Relaxed crystal structures

Sc4Pd2In5 (P2/m), relaxed in r2SCAN:
{"group": "P2/m", "cell": {"a": 7.552, "b": 3.324, "c": 9.376, "beta": 94.34}, "sites": [["Sc", "2m", 0.281, 0, 0.5663], ["Sc", "2m", 0.3099, 0, 0.1448], ["Pd", "2n", 0.4226, 0.5, 0.3625], ["In", "1b", 0, 0.5, 0], ["In", "2n", 0.0416, 0.5, 0.3301], ["In", "2n", 0.3434, 0.5, 0.8593]]}

Sc3Ni2In3 (P-62m), relaxed in r2SCAN:
{"group": "P-62m", "cell": {"a": 7.23, "c": 3.349}, "sites": [["Sc", "3f", 0.4204, 0, 0], ["Ni", "2d", "1/3", "2/3", 0.5], ["In", "3g", 0.7585, 0, 0.5]]}

Sc6Ni2In (Immm), relaxed in r2SCAN:
{"group": "Immm", "cell": {"a": 8.82, "b": 8.947, "c": 9.347}, "sites": [["Sc", "8l", 0, 0.2862, 0.2324], ["Sc", "8m", 0.2018, 0, 0.1764], ["Sc", "8n", 0.2912, 0.3129, 0], ["Ni", "4g", 0, 0.1436, 0], ["Ni", "4i", 0, 0, 0.3719], ["In", "2b", 0, 0.5, 0.5], ["In", "2d", 0.5, 0, 0.5]]}

Sc2Rh3In (P-3m1), relaxed in r2SCAN:
{"group": "P-3m1", "cell": {"a": 4.53, "c": 11.069}, "sites": [["Sc", "1a", 0, 0, 0], ["Sc", "1b", 0, 0, 0.5], ["Sc", "2d", "1/3", "2/3", 0.1722], ["Rh", "2c", 0, 0, 0.2467], ["Rh", "2d", "1/3", "2/3", 0.4183], ["Rh", "2d", "1/3", "2/3", 0.9196], ["In", "2d", "1/3", "2/3", 0.6673]]}

Sc4Pd2In5 (Pbam), relaxed in r2SCAN:
{"group": "Pbam", "cell": {"a": 17.851, "b": 7.578, "c": 3.443}, "sites": [["In", "2a", 0, 0, 0], ["Sc", "4g", 0.2192, 0.2727, 0], ["Sc", "4g", 0.422, 0.1455, 0], ["Pd", "4h", 0.3087, 0.0667, 0.5], ["In", "4h", 0.57, 0.1892, 0.5], ["In", "4h", 0.8445, 0.0521, 0.5]]}

Sc4Pd2In5 (Pbam), no spin, relaxed in r2SCAN:
{"group": "Pbam", "cell": {"a": 7.578, "b": 17.851, "c": 3.443}, "sites": [["Sc", "4g", 0.2273, 0.2808, 0], ["Sc", "4g", 0.1454, 0.578, 0], ["Pd", "4h", 0.0667, 0.6913, 0.5], ["In", "2a", 0, 0, 0], ["In", "4h", 0.0521, 0.1555, 0.5], ["In", "4h", 0.1892, 0.43, 0.5]]}

Sc4Pd2In5 (Pbam), relaxed in r2SCAN:
{"group": "Pbam", "cell": {"a": 7.534, "b": 18.393, "c": 3.342}, "sites": [["Sc", "4g", 0.1779, 0.2824, 0], ["Sc", "4g", 0.2019, 0.5762, 0], ["Pd", "4h", 0.1145, 0.6898, 0.5], ["In", "2b", 0, 0, 0.5], ["In", "4h", 0.0043, 0.1615, 0.5], ["In", "4h", 0.1422, 0.4293, 0.5]]}
